Relaxed structures from a DFT study of interstitial N at the metastable form of the coincidence interface of Al-terminated θ-CuAl2(001) with Ta-terminated WC-type TaN(0001)

They can include metastable forms and reference structures, such as a clean host or a free molecule. Learned potentials proposed many of the starting structures, and made any amorphous part.

A slab (Al62Cu31N46Ta60), relaxed in r2SCAN with the first 48 atoms held:
199
Lattice="6.0007 6.0007 0 -12.0015 6.0007 0 0 0 35.87" pbc="T T F"
N 1.967 2.003 13.746
N -9.244 5.205 13.701
N -1.64 5.608 13.749
N 5.959 5.995 13.748
N -4.458 6.418 13.737
N -7.236 7.208 13.728
N -5.248 9.198 13.729
N -0.849 2.811 13.8
N -3.647 3.6 13.75
N 3.955 4.006 13.758
N -6.449 4.395 13.77
N 1.171 4.793 13.791
N 3.167 6.791 13.792
N 0.359 7.603 13.777
N -2.434 8.411 13.771
Ta -2.058 4.021 15.233
Ta -4.83 4.807 15.187
Ta -7.667 5.622 15.172
Ta -0.032 5.969 15.22
Ta -10.415 6.375 15.155
Ta -2.847 6.792 15.186
Ta 1.994 7.993 15.224
Ta -8.406 8.381 15.191
Ta -3.663 9.628 15.174
Ta -6.42 10.367 15.196
Ta -1.217 1.165 15.271
Ta 0.796 3.179 15.269
Ta 2.786 5.175 15.32
Ta -5.641 7.603 15.251
Ta -0.816 8.777 15.311
Cu -6.507 4.689 17.241
Cu -2.725 8.471 17.238
Cu -9.609 7.434 17.337
Cu -5.468 11.582 17.341
Cu -2.266 2.542 17.418
Cu -0.575 4.23 17.422
Al -4.4 3.554 17.631
Al -8.997 4.958 17.6
Al -4.42 6.395 17.588
Al -1.588 6.365 17.612
Al 1.157 6.792 17.597
Al -7.696 9.639 17.56
Al -7.13 7.01 17.697
Al -5.054 9.099 17.7
Al 0.059 1.906 17.804
Al 1.781 4.058 17.799
Al 3.898 6.176 17.794
Al -0.806 8.773 18.719
Ta -1.244 1.205 6.514
Ta 0.756 3.206 6.514
Ta -2.042 4.003 6.514
Ta -4.841 4.802 6.507
Ta 2.757 5.206 6.514
Ta -7.642 5.603 6.5
Ta -0.041 6.003 6.515
Ta -10.445 6.406 6.503
Ta -2.84 6.802 6.507
Ta -5.642 7.604 6.5
Ta 1.959 8.003 6.515
Ta -8.445 8.406 6.504
Ta -0.84 8.802 6.508
Ta -3.642 9.604 6.5
Ta -6.445 10.406 6.504
N 1.955 2.007 7.98
N -0.843 2.804 7.99
N -3.642 3.603 7.987
N 3.955 4.007 7.981
N -6.442 4.402 7.979
N 1.157 4.805 7.99
N -9.245 5.205 7.973
N -1.641 5.603 7.987
N 5.955 6.007 7.98
N -4.442 6.403 7.978
N 3.157 6.805 7.99
N -7.245 7.206 7.973
N 0.358 7.604 7.988
N -2.441 8.404 7.979
N -5.245 9.206 7.974
Ta -1.239 1.2 9.416
Ta 0.762 3.2 9.416
Ta -2.037 3.998 9.415
Ta -4.837 4.797 9.405
Ta 2.762 5.2 9.417
Ta -7.637 5.598 9.396
Ta -0.036 5.998 9.416
Ta -10.44 6.4 9.399
Ta -2.836 6.798 9.405
Ta -5.638 7.599 9.397
Ta 1.964 7.998 9.416
Ta -8.439 8.401 9.401
Ta -0.836 8.798 9.409
Ta -3.637 9.599 9.396
Ta -6.439 10.401 9.402
N -9.241 5.202 10.846
N 1.957 2.007 10.859
N -0.841 2.802 10.879
N -3.64 3.599 10.87
N 3.957 4.005 10.863
N -6.441 4.398 10.861
N 1.161 4.802 10.88
N -1.638 5.602 10.87
N 5.955 6.005 10.86
N -4.441 6.402 10.858
N 3.16 6.801 10.881
N -7.241 7.203 10.851
N 0.36 7.602 10.875
N -2.436 8.402 10.861
N -5.242 9.202 10.851
Ta -1.239 1.201 12.338
Ta 0.761 3.2 12.336
Ta -2.037 3.999 12.325
Ta -4.84 4.797 12.311
Ta 2.763 5.199 12.34
Ta -7.637 5.597 12.295
Ta -0.035 6 12.329
Ta -10.441 6.402 12.293
Ta -2.837 6.801 12.311
Ta -5.639 7.6 12.303
Ta 1.962 7.997 12.33
Ta -8.439 8.402 12.305
Ta -0.837 8.799 12.333
Ta -3.636 9.598 12.295
Ta -6.441 10.401 12.306
Cu -3.445 1.908 19.34
Cu -8.822 8.349 19.325
Cu -6.38 10.764 19.319
Cu -5.92 5.18 19.438
Cu 0.049 5.395 19.356
Cu -3.203 7.88 19.445
Al -1.919 3.875 19.826
Al -10.263 6.221 19.878
Al -1.149 1.055 20.372
Al 0.885 3.103 20.394
Al -8.3 4.248 20.605
Al -7.071 7.11 20.642
Al -5.135 9.026 20.631
Al 3.76 4.205 20.74
Al -3.859 5.819 20.724
Al 1.91 6.055 20.744
Al -5.173 3.071 20.76
Al -1.117 7.119 20.762
Cu -3.078 2.152 21.692
Cu -0.172 5.058 21.721
Cu -9.176 8.024 21.657
Cu -6.049 11.126 21.66
Cu -6.135 5.097 21.809
Cu -3.145 8.078 21.828
Al 0.822 1.151 22.836
Al -1.048 3.034 22.867
Al 1.896 4.115 22.941
Al -8.212 6.015 22.942
Al 3.871 6.065 22.92
Al -7.07 9.019 22.913
Al -4.1 4.173 23.05
Al -5.165 7.097 22.99
Al 0.784 7.154 23.015
Al -1.13 9.074 23.002
Al -4.077 10.093 23.005
Al -2.17 6.043 23.066
Cu -3.123 2.085 24.08
Cu -9.148 8.092 24.09
Cu -6.114 11.086 24.06
Cu -0.121 5.087 24.158
Cu -6.18 5.074 24.253
Cu -3.16 8.032 24.264
Al -10.075 6.06 25.142
Al -1.046 1.191 25.224
Al -2.182 4.125 25.171
Al -7.144 7.15 25.181
Al -5.202 2.999 25.288
Al 0.879 3.078 25.283
Al 3.885 4.088 25.272
Al 1.97 6.03 25.274
Al -5.205 9.016 25.343
Al -2.237 10.066 25.356
Al -4.206 5.992 25.455
Al -1.117 7.096 25.457
Cu -6.056 11.137 26.45
Cu -3.137 2.147 26.535
Cu 0.023 5.194 26.733
Cu -3.278 7.937 26.705
Cu -8.985 8.098 26.692
Cu -6.361 5.152 26.775
Al 0.832 1.133 27.523
Al -1.01 3.019 27.479
Al -2.379 5.47 27.462
Al -8.833 5.718 27.502
Cu 4.411 6.595 27.667
Al -6.626 7.552 27.757
Al -4.907 3.206 27.927
Al 1.623 3.705 27.878
Al -1.696 9.36 27.983
Al 2.014 6.38 28.067
Al -4.652 9.602 28.053
Al -7.686 10.148 28.083
Al -4.748 5.787 28.518
Al -0.489 7.033 28.522
N -6.31 9.093 28.693
Al -2.967 7.448 29.313

A slab (Al62Cu31N46Ta60), relaxed in r2SCAN with the first 48 atoms held:
199
Lattice="6.0007 6.0007 0 -12.0015 6.0007 0 0 0 35.87" pbc="T T F"
N 1.967 2.003 13.746
N -9.244 5.205 13.701
N -1.64 5.608 13.749
N 5.959 5.995 13.748
N -4.458 6.418 13.737
N -7.236 7.208 13.728
N -5.248 9.198 13.729
N -0.849 2.811 13.8
N -3.647 3.6 13.75
N 3.955 4.006 13.758
N -6.449 4.395 13.77
N 1.171 4.793 13.791
N 3.167 6.791 13.792
N 0.359 7.603 13.777
N -2.434 8.411 13.771
Ta -2.058 4.021 15.233
Ta -4.83 4.807 15.187
Ta -7.667 5.622 15.172
Ta -0.032 5.969 15.22
Ta -10.415 6.375 15.155
Ta -2.847 6.792 15.186
Ta 1.994 7.993 15.224
Ta -8.406 8.381 15.191
Ta -3.663 9.628 15.174
Ta -6.42 10.367 15.196
Ta -1.217 1.165 15.271
Ta 0.796 3.179 15.269
Ta 2.786 5.175 15.32
Ta -5.641 7.603 15.251
Ta -0.816 8.777 15.311
Cu -6.507 4.689 17.241
Cu -2.725 8.471 17.238
Cu -9.609 7.434 17.337
Cu -5.468 11.582 17.341
Cu -2.266 2.542 17.418
Cu -0.575 4.23 17.422
Al -4.4 3.554 17.631
Al -8.997 4.958 17.6
Al -4.42 6.395 17.588
Al -1.588 6.365 17.612
Al 1.157 6.792 17.597
Al -7.696 9.639 17.56
Al -7.13 7.01 17.697
Al -5.054 9.099 17.7
Al 0.059 1.906 17.804
Al 1.781 4.058 17.799
Al 3.898 6.176 17.794
Al -0.806 8.773 18.719
Ta -1.244 1.205 6.514
Ta 0.756 3.206 6.514
Ta -2.042 4.003 6.514
Ta -4.841 4.802 6.507
Ta 2.757 5.206 6.514
Ta -7.642 5.603 6.5
Ta -0.041 6.003 6.515
Ta -10.445 6.406 6.503
Ta -2.84 6.802 6.507
Ta -5.642 7.604 6.5
Ta 1.959 8.003 6.515
Ta -8.445 8.406 6.504
Ta -0.84 8.802 6.508
Ta -3.642 9.604 6.5
Ta -6.445 10.406 6.504
N 1.955 2.007 7.98
N -0.843 2.804 7.99
N -3.642 3.603 7.987
N 3.955 4.007 7.981
N -6.442 4.402 7.979
N 1.157 4.805 7.99
N -9.245 5.205 7.973
N -1.641 5.603 7.987
N 5.955 6.007 7.98
N -4.442 6.403 7.978
N 3.157 6.805 7.99
N -7.245 7.206 7.973
N 0.358 7.604 7.988
N -2.441 8.404 7.979
N -5.245 9.206 7.974
Ta -1.239 1.199 9.416
Ta 0.762 3.2 9.416
Ta -2.037 3.998 9.415
Ta -4.837 4.797 9.405
Ta 2.762 5.2 9.417
Ta -7.637 5.598 9.396
Ta -0.036 5.998 9.416
Ta -10.44 6.4 9.399
Ta -2.836 6.798 9.405
Ta -5.638 7.599 9.397
Ta 1.964 7.998 9.416
Ta -8.439 8.401 9.401
Ta -0.836 8.798 9.41
Ta -3.637 9.599 9.396
Ta -6.439 10.401 9.402
N -9.241 5.201 10.846
N 1.957 2.007 10.859
N -0.841 2.802 10.879
N -3.64 3.599 10.87
N 3.957 4.005 10.863
N -6.441 4.397 10.861
N 1.161 4.802 10.88
N -1.638 5.601 10.87
N 5.955 6.005 10.86
N -4.441 6.402 10.858
N 3.16 6.801 10.881
N -7.241 7.203 10.851
N 0.36 7.602 10.875
N -2.437 8.402 10.861
N -5.242 9.202 10.851
Ta -1.239 1.201 12.338
Ta 0.761 3.2 12.336
Ta -2.037 3.998 12.325
Ta -4.84 4.797 12.311
Ta 2.763 5.199 12.34
Ta -7.637 5.597 12.295
Ta -0.035 6 12.329
Ta -10.441 6.402 12.293
Ta -2.837 6.801 12.311
Ta -5.639 7.6 12.303
Ta 1.962 7.997 12.33
Ta -8.439 8.402 12.305
Ta -0.837 8.799 12.333
Ta -3.636 9.598 12.295
Ta -6.441 10.4 12.306
Cu -3.449 1.911 19.34
Cu 0.047 5.399 19.35
Cu -8.829 8.34 19.332
Cu -6.384 10.779 19.317
Cu -5.938 5.188 19.448
Cu -3.212 7.896 19.445
Al -1.913 3.867 19.834
Al -10.262 6.223 19.9
Al -1.153 1.072 20.356
Al 0.892 3.112 20.375
Al -8.296 4.279 20.61
Al -5.139 9.056 20.63
Al 3.765 4.203 20.733
Al -3.872 5.841 20.722
Al 1.915 6.048 20.741
Al -7.072 7.125 20.65
Al -5.172 3.089 20.755
Al -1.12 7.134 20.753
Cu -3.08 2.165 21.691
Cu -0.188 5.055 21.708
Cu -9.178 8.038 21.676
Cu -6.064 11.164 21.658
Cu -6.123 5.119 21.827
Cu -3.139 8.12 21.818
Al 0.822 1.16 22.886
Al -1.072 3.043 22.903
Al 1.872 4.116 22.922
Al 3.863 6.101 22.904
Al -7.049 9.035 22.917
Al -4.056 10.179 22.947
Al -4.088 4.173 23.046
Al -8.178 6.047 22.993
Al -2.207 6.045 23.02
Al -5.14 7.125 22.988
Al 0.771 7.191 22.956
Al -1.133 9.12 23.007
Cu -3.135 2.104 24.109
Cu -0.151 5.091 24.146
Cu -9.138 8.105 24.09
Cu -6.128 11.123 24.073
Cu -6.14 5.121 24.262
Cu -3.141 8.111 24.259
Al 1.894 6.067 25.145
Al -2.196 4.107 25.228
Al 3.801 4.16 25.209
Al -10.025 6.007 25.22
Al -1.092 7.145 25.232
Al -5.171 9.076 25.191
Al -1.103 1.144 25.28
Al -5.177 3.049 25.321
Al 0.794 3.027 25.278
Al -7.112 7.191 25.296
Al -4.078 6.071 25.424
Al -8.115 4.074 25.516
Cu -6.15 10.986 26.512
Cu -3.263 2.046 26.632
Cu -9.127 8.149 26.56
Cu -0.007 5.078 26.742
Cu -6.136 5.226 26.694
Cu -3.037 8.007 26.792
Al -1.165 2.968 27.544
Al -2.27 5.605 27.479
Al -8.247 6.117 27.546
Al 0.09 7.444 27.536
Al 0.894 0.953 27.554
Al -6.029 8.434 27.629
Al -4.086 10.305 27.633
Cu 4.454 6.549 27.72
Al 2.175 5.922 27.831
Al 1.401 3.457 27.999
Al -4.511 3.722 27.993
Al 4.009 4.059 27.96
Al -4.616 6.319 28.277
Al -1.531 9.58 28.324
N 0.065 8.812 28.735
Al -3.759 8.424 29.391

A slab (Al62Cu31N46Ta60), relaxed in r2SCAN with the first 48 atoms held:
199
Lattice="6.0007 6.0007 0 -12.0015 6.0007 0 0 0 35.87" pbc="T T F"
N 1.967 2.003 13.746
N -9.244 5.205 13.701
N -1.64 5.608 13.749
N 5.959 5.995 13.748
N -4.458 6.418 13.737
N -7.236 7.208 13.728
N -5.248 9.198 13.729
N -0.849 2.811 13.8
N -3.647 3.6 13.75
N 3.955 4.006 13.758
N -6.449 4.395 13.77
N 1.171 4.793 13.791
N 3.167 6.791 13.792
N 0.359 7.603 13.777
N -2.434 8.411 13.771
Ta -2.058 4.021 15.233
Ta -4.83 4.807 15.187
Ta -7.667 5.622 15.172
Ta -0.032 5.969 15.22
Ta -10.415 6.375 15.155
Ta -2.847 6.792 15.186
Ta 1.994 7.993 15.224
Ta -8.406 8.381 15.191
Ta -3.663 9.628 15.174
Ta -6.42 10.367 15.196
Ta -1.217 1.165 15.271
Ta 0.796 3.179 15.269
Ta 2.786 5.175 15.32
Ta -5.641 7.603 15.251
Ta -0.816 8.777 15.311
Cu -6.507 4.689 17.241
Cu -2.725 8.471 17.238
Cu -9.609 7.434 17.337
Cu -5.468 11.582 17.341
Cu -2.266 2.542 17.418
Cu -0.575 4.23 17.422
Al -4.4 3.554 17.631
Al -8.997 4.958 17.6
Al -4.42 6.395 17.588
Al -1.588 6.365 17.612
Al 1.157 6.792 17.597
Al -7.696 9.639 17.56
Al -7.13 7.01 17.697
Al -5.054 9.099 17.7
Al 0.059 1.906 17.804
Al 1.781 4.058 17.799
Al 3.898 6.176 17.794
Al -0.806 8.773 18.719
N 1.932 2.038 5.311
Ta -1.259 1.208 6.532
Ta 0.771 3.193 6.456
Ta -2.054 4.011 6.515
Ta -4.843 4.805 6.506
Ta 2.759 5.224 6.531
Ta -7.631 5.595 6.517
Ta -0.045 6.018 6.515
Ta -10.44 6.411 6.462
Ta -2.839 6.803 6.507
Ta -5.632 7.604 6.505
Ta 1.957 8.008 6.518
Ta -8.448 8.403 6.463
Ta -0.841 8.807 6.507
Ta -3.641 9.595 6.504
Ta -6.447 10.412 6.508
N 1.956 2.008 7.98
N -0.848 2.81 7.99
N -3.643 3.607 7.989
N 3.961 4.008 7.985
N -6.445 4.408 7.979
N 1.153 4.812 7.99
N -9.244 5.202 7.977
N -1.644 5.608 7.988
N 5.957 6.003 7.984
N -4.441 6.405 7.98
N 3.161 6.804 7.985
N -7.239 7.206 7.978
N 0.357 7.607 7.99
N -2.44 8.404 7.981
N -5.241 9.205 7.975
Ta -1.236 1.201 9.417
Ta 0.76 3.204 9.409
Ta -2.036 3.999 9.414
Ta -4.837 4.799 9.407
Ta 2.763 5.199 9.418
Ta -7.639 5.601 9.398
Ta -0.035 6 9.416
Ta -10.44 6.4 9.396
Ta -2.836 6.8 9.407
Ta -5.637 7.6 9.399
Ta 1.963 8.001 9.418
Ta -8.437 8.403 9.398
Ta -0.836 8.8 9.411
Ta -3.636 9.6 9.398
Ta -6.438 10.401 9.403
N -9.242 5.203 10.849
N 1.957 2.008 10.857
N -0.84 2.804 10.878
N -3.64 3.6 10.87
N 3.957 4.005 10.864
N -6.441 4.399 10.863
N 1.16 4.802 10.88
N -1.638 5.603 10.872
N 5.957 6.006 10.861
N -4.44 6.402 10.859
N 3.161 6.802 10.881
N -7.241 7.205 10.853
N 0.361 7.603 10.875
N -2.435 8.402 10.863
N -5.241 9.203 10.855
Ta -1.239 1.201 12.337
Ta 0.761 3.201 12.334
Ta -2.037 3.999 12.325
Ta -4.84 4.798 12.312
Ta 2.763 5.2 12.34
Ta -7.637 5.598 12.295
Ta -0.034 6 12.329
Ta -10.441 6.403 12.292
Ta -2.836 6.801 12.311
Ta -5.639 7.601 12.304
Ta 1.962 7.997 12.33
Ta -8.439 8.403 12.303
Ta -0.837 8.799 12.334
Ta -3.636 9.599 12.296
Ta -6.441 10.401 12.306
Cu -3.44 1.9 19.334
Cu -8.817 8.332 19.334
Cu -6.383 10.773 19.312
Cu -5.934 5.183 19.445
Cu 0.031 5.397 19.355
Cu -3.203 7.893 19.445
Al -1.931 3.876 19.853
Al -10.263 6.223 19.893
Al -1.143 1.064 20.356
Al 0.889 3.113 20.382
Al -8.297 4.273 20.607
Al -5.14 9.048 20.623
Al -5.155 3.084 20.741
Al 3.762 4.205 20.726
Al -3.87 5.839 20.713
Al 1.913 6.04 20.727
Al -7.064 7.112 20.652
Al -1.114 7.137 20.757
Cu -3.068 2.147 21.679
Cu -0.176 5.06 21.72
Cu -9.176 8.038 21.674
Cu -6.058 11.155 21.651
Cu -6.131 5.099 21.824
Cu -3.146 8.106 21.816
Al 0.827 1.159 22.883
Al -1.07 3.049 22.895
Al 1.882 4.123 22.933
Al 3.865 6.083 22.91
Al -7.062 9.035 22.899
Al -4.056 10.192 22.936
Al -4.059 4.171 23.007
Al -8.174 6.048 22.999
Al -2.195 6.052 23.03
Al -5.168 7.103 22.985
Al 0.798 7.158 22.969
Al -1.13 9.093 23.008
Cu -3.107 2.088 24.09
Cu -9.137 8.106 24.095
Cu -6.118 11.128 24.067
Cu -0.146 5.11 24.158
Cu -3.16 8.105 24.229
Cu -6.143 5.096 24.276
Al -5.242 9.079 25.148
Al -5.149 3.006 25.195
Al 3.831 4.138 25.188
Al -2.165 4.156 25.232
Al 1.896 6.047 25.237
Al -10.055 6.068 25.245
Al -1.064 1.146 25.272
Al 0.803 3.051 25.268
Al -7.127 7.137 25.308
Al -1.13 7.146 25.32
Al -8.22 4.124 25.439
Al -4.111 6.034 25.419
Cu -6.138 11.015 26.528
Cu -3.2 2.017 26.591
Cu -3.424 8.119 26.636
Cu -9.089 8.168 26.619
Cu -0.09 5.195 26.747
Cu -6.121 4.821 26.773
Al -1.131 3.009 27.514
Al -3.744 4.159 27.455
Al 0.335 7.82 27.504
Al 0.9 1 27.587
Al -8.132 6.076 27.591
Al -6.125 8.525 27.596
Cu 4.453 6.59 27.724
Al -4.117 10.369 27.718
Al -2.152 6.319 27.781
Al 1.382 3.575 27.931
Al 3.957 4.188 27.94
Al 2.109 6.073 28.017
Al -1.679 9.325 28.112
Al -4.862 6.337 28.221
Al -3.748 8.317 29.364

A slab (Al62Cu31N46Ta60), relaxed in r2SCAN with the first 48 atoms held:
199
Lattice="6.0007 6.0007 0 -12.0015 6.0007 0 0 0 35.87" pbc="T T F"
N 1.967 2.003 13.746
N -9.244 5.205 13.701
N -1.64 5.608 13.749
N 5.959 5.995 13.748
N -4.458 6.418 13.737
N -7.236 7.208 13.728
N -5.248 9.198 13.729
N -0.849 2.811 13.8
N -3.647 3.6 13.75
N 3.955 4.006 13.758
N -6.449 4.395 13.77
N 1.171 4.793 13.791
N 3.167 6.791 13.792
N 0.359 7.603 13.777
N -2.434 8.411 13.771
Ta -2.058 4.021 15.233
Ta -4.83 4.807 15.187
Ta -7.667 5.622 15.172
Ta -0.032 5.969 15.22
Ta -10.415 6.375 15.155
Ta -2.847 6.792 15.186
Ta 1.994 7.993 15.224
Ta -8.406 8.381 15.191
Ta -3.663 9.628 15.174
Ta -6.42 10.367 15.196
Ta -1.217 1.165 15.271
Ta 0.796 3.179 15.269
Ta 2.786 5.175 15.32
Ta -5.641 7.603 15.251
Ta -0.816 8.777 15.311
Cu -6.507 4.689 17.241
Cu -2.725 8.471 17.238
Cu -9.609 7.434 17.337
Cu -5.468 11.582 17.341
Cu -2.266 2.542 17.418
Cu -0.575 4.23 17.422
Al -4.4 3.554 17.631
Al -8.997 4.958 17.6
Al -4.42 6.395 17.588
Al -1.588 6.365 17.612
Al 1.157 6.792 17.597
Al -7.696 9.639 17.56
Al -7.13 7.01 17.697
Al -5.054 9.099 17.7
Al 0.059 1.906 17.804
Al 1.781 4.058 17.799
Al 3.898 6.176 17.794
Al -0.806 8.773 18.719
Ta -1.244 1.205 6.514
Ta 0.756 3.206 6.514
Ta -2.041 4.003 6.514
Ta -4.841 4.802 6.507
Ta 2.757 5.206 6.514
Ta -7.642 5.603 6.5
Ta -0.041 6.003 6.515
Ta -10.445 6.406 6.503
Ta -2.84 6.802 6.507
Ta -5.642 7.604 6.5
Ta 1.959 8.003 6.515
Ta -8.445 8.406 6.504
Ta -0.84 8.802 6.508
Ta -3.642 9.604 6.5
Ta -6.445 10.406 6.504
N 1.955 2.007 7.98
N -0.843 2.805 7.99
N -3.642 3.602 7.987
N 3.955 4.007 7.981
N -6.442 4.402 7.979
N 1.157 4.805 7.99
N -9.245 5.205 7.973
N -1.641 5.603 7.987
N 5.955 6.007 7.98
N -4.442 6.403 7.978
N 3.157 6.805 7.99
N -7.245 7.206 7.973
N 0.358 7.604 7.988
N -2.441 8.404 7.979
N -5.245 9.206 7.973
Ta -1.239 1.199 9.416
Ta 0.762 3.2 9.416
Ta -2.037 3.998 9.415
Ta -4.837 4.797 9.405
Ta 2.762 5.2 9.417
Ta -7.637 5.598 9.396
Ta -0.036 5.998 9.416
Ta -10.44 6.4 9.399
Ta -2.836 6.798 9.405
Ta -5.637 7.599 9.397
Ta 1.964 7.998 9.416
Ta -8.439 8.401 9.401
Ta -0.836 8.798 9.409
Ta -3.637 9.599 9.396
Ta -6.439 10.401 9.402
N -9.241 5.202 10.846
N 1.957 2.006 10.859
N -0.841 2.802 10.879
N -3.64 3.599 10.87
N 3.957 4.005 10.863
N -6.441 4.398 10.861
N 1.161 4.802 10.88
N -1.638 5.601 10.87
N 5.956 6.005 10.86
N -4.441 6.402 10.858
N 3.16 6.801 10.881
N -7.241 7.203 10.851
N 0.36 7.602 10.875
N -2.436 8.402 10.861
N -5.242 9.202 10.851
Ta -1.239 1.2 12.337
Ta 0.761 3.2 12.336
Ta -2.037 3.999 12.325
Ta -4.84 4.797 12.311
Ta 2.763 5.199 12.34
Ta -7.637 5.597 12.295
Ta -0.035 6 12.329
Ta -10.441 6.402 12.293
Ta -2.836 6.801 12.311
Ta -5.639 7.6 12.303
Ta 1.962 7.997 12.33
Ta -8.439 8.402 12.305
Ta -0.837 8.799 12.333
Ta -3.636 9.598 12.295
Ta -6.441 10.401 12.306
Cu -3.439 1.895 19.334
Cu -8.832 8.359 19.322
Cu -6.375 10.759 19.328
Cu -5.909 5.193 19.428
Cu 0.037 5.403 19.363
Cu -3.203 7.92 19.459
Al -1.915 3.867 19.807
Al -10.272 6.247 19.886
Al -1.149 1.056 20.359
Al 0.888 3.125 20.39
Al -8.316 4.254 20.6
Al -7.095 7.112 20.618
Al -5.141 3.092 20.733
Al 3.755 4.211 20.744
Al -3.854 5.848 20.718
Al -5.151 9.02 20.663
Al 1.909 6.06 20.753
Al -1.115 7.147 20.773
Cu -3.056 2.172 21.684
Cu -0.186 5.067 21.734
Cu -9.187 8.046 21.668
Cu -6.054 11.14 21.669
Cu -6.133 5.106 21.781
Cu -3.14 8.098 21.853
Al 0.825 1.156 22.884
Al -1.055 3.049 22.934
Al 1.879 4.119 22.944
Al -8.228 6.031 22.918
Al 3.865 6.109 22.917
Al -7.08 9.028 22.929
Al -4.047 4.185 23.008
Al -5.153 7.128 22.979
Al 0.786 7.196 22.985
Al -1.131 9.095 23.001
Al -4.076 10.131 23.024
Al -2.19 6.069 23.084
Cu -3.112 2.12 24.1
Cu -9.158 8.106 24.114
Cu -6.136 11.119 24.061
Cu -6.136 5.105 24.166
Cu -0.133 5.109 24.169
Cu -3.145 8.118 24.319
Al -7.121 7.146 25.112
Al 3.792 4.175 25.218
Al -10.029 6.031 25.216
Al 1.897 6.119 25.193
Al -1.079 1.207 25.289
Al -5.136 3.104 25.251
Al 0.831 3.063 25.301
Al -2.132 4.115 25.303
Al -8.119 4.092 25.445
Al -4.053 6.04 25.382
Al -1.071 7.14 25.359
Al -5.217 9.096 25.389
Cu -6.126 11.156 26.435
Cu -6.124 5.221 26.56
Cu -3.167 2.121 26.67
Cu -8.956 8.064 26.679
Cu -3.316 8.133 26.743
Cu 0.039 5.194 26.78
Al 0.467 7.762 27.501
Al -1.11 3.11 27.625
Al -3.987 4.3 27.582
Al -8.46 5.665 27.64
Al -10.999 6.961 27.628
Al -6.507 7.677 27.58
Al -2.052 6.042 27.82
Cu 4.575 6.655 27.8
Al 1.517 3.516 27.935
Al 2.312 5.956 27.867
Al -7.752 10.05 27.911
Al -4.739 10.01 28.062
Al -1.54 9.136 28.443
N -2.631 7.609 28.654
Al -6.033 5.393 29.059
Al -4.385 7.621 29.228
